Relaxed structures: Si0.34375Ge0.65625/Si0.84375Ge0.15625 on Si(110)

Each layer is strained to the substrate's lattice, and an alloy is one quasirandom cell.

A superlattice of the two layers (Ge52Si76), relaxed in r2SCAN:
128
Lattice="7.682 0 0 0 10.864 0 0 0 31.4382" pbc="T T T"
Ge 3.851 0.012 0.992
Ge 7.671 0.025 0.952
Si 1.923 4.112 0.969
Ge 5.761 4.08 0.987
Si 0.018 5.451 0.981
Si 3.825 5.462 0.989
Ge 5.764 9.432 0.999
Ge 1.918 9.466 0.951
Ge 1.913 2.776 2.947
Si 3.866 6.77 2.944
Ge 3.866 1.376 2.994
Ge 7.657 1.363 2.962
Si 5.769 2.756 2.975
Ge 7.656 6.74 3
Ge 1.94 8.134 2.974
Si 5.744 8.128 2.988
Ge 3.858 5.471 4.943
Ge 3.857 0.04 5.023
Ge 7.668 0.016 4.971
Ge 5.783 4.037 4.983
Ge 1.899 4.097 4.98
Si 7.664 5.456 5.018
Ge 5.756 9.429 4.991
Ge 1.927 9.49 4.979
Si 3.867 1.376 6.99
Ge 7.657 1.373 6.98
Si 5.736 2.733 6.981
Ge 1.95 2.756 7.004
Si 7.655 6.741 6.984
Ge 3.867 6.761 7
Ge 1.889 8.125 6.977
Si 5.789 8.118 6.984
Si 0.007 5.439 8.945
Ge 3.86 0.032 8.95
Ge 7.665 0.013 8.976
Si 1.923 4.121 8.964
Ge 5.759 4.063 8.966
Si 3.833 5.444 8.989
Ge 5.762 9.432 8.966
Ge 1.922 9.491 8.972
Ge 1.914 2.783 10.936
Si 3.868 6.758 10.933
Si 5.739 8.118 10.949
Ge 3.867 1.381 10.971
Ge 7.655 1.376 10.964
Si 5.767 2.761 10.965
Ge 7.654 6.734 10.964
Ge 1.945 8.124 10.969
Ge 3.857 5.477 12.941
Ge 5.756 9.424 12.947
Ge 3.858 0.036 12.996
Ge 7.667 0.011 12.958
Ge 5.782 4.036 12.977
Ge 1.898 4.099 12.971
Si 7.664 5.463 12.995
Ge 1.927 9.487 12.97
Si 3.861 1.347 14.985
Ge 7.661 1.336 14.988
Ge 1.945 2.737 14.98
Si 5.739 2.708 14.964
Ge 3.86 6.785 14.987
Si 7.66 6.759 14.958
Si 5.79 8.139 14.954
Ge 1.886 8.166 14.997
Si 3.825 0.02 16.917
Si 1.92 4.093 16.942
Ge 5.759 4.064 16.925
Si 0.016 5.445 16.908
Si 3.822 5.432 16.947
Ge 5.764 9.498 16.914
Si 0.017 0.009 16.962
Si 1.919 9.527 16.959
Si 0.008 1.388 18.85
Si 3.83 1.362 18.849
Si 0.01 6.782 18.843
Si 5.758 8.096 18.841
Si 1.923 2.737 18.86
Si 5.757 2.701 18.883
Si 3.831 6.773 18.866
Si 1.925 8.144 18.861
Ge 0.031 0.017 20.796
Si 1.916 4.079 20.793
Si 5.766 4.079 20.788
Si 0.004 5.438 20.779
Si 3.837 5.428 20.8
Si 1.941 9.474 20.791
Ge 5.74 9.475 20.78
Si 3.811 10.858 20.756
Si 0.01 1.382 22.749
Ge 3.831 1.36 22.713
Si 5.782 2.726 22.705
Si 1.9 2.756 22.732
Si 0.011 6.782 22.719
Si 3.831 6.776 22.732
Si 1.925 8.15 22.728
Si 5.758 8.106 22.728
Si 0.024 0.021 24.659
Si 3.817 0.002 24.675
Si 1.921 4.084 24.668
Ge 5.761 4.08 24.667
Si 0.026 5.456 24.664
Si 3.815 5.451 24.667
Si 1.918 9.502 24.659
Ge 5.765 9.497 24.665
Si 0.011 1.376 26.571
Si 3.829 1.355 26.591
Si 1.923 2.73 26.592
Si 5.759 2.697 26.616
Si 0.012 6.787 26.599
Si 3.83 6.782 26.6
Si 5.763 8.106 26.6
Si 1.921 8.152 26.589
Ge 0.032 0.023 28.531
Si 1.916 4.077 28.522
Si 5.766 4.081 28.517
Si 0.004 5.431 28.521
Si 3.838 5.422 28.525
Si 1.941 9.476 28.523
Ge 5.741 9.48 28.545
Si 3.812 10.861 28.504
Ge 3.835 1.39 30.435
Si 5.779 2.748 30.443
Si 1.927 8.111 30.43
Si 0.005 1.415 30.463
Si 1.903 2.775 30.475
Si 0.006 6.766 30.464
Si 3.836 6.755 30.465
Si 5.756 8.085 30.477
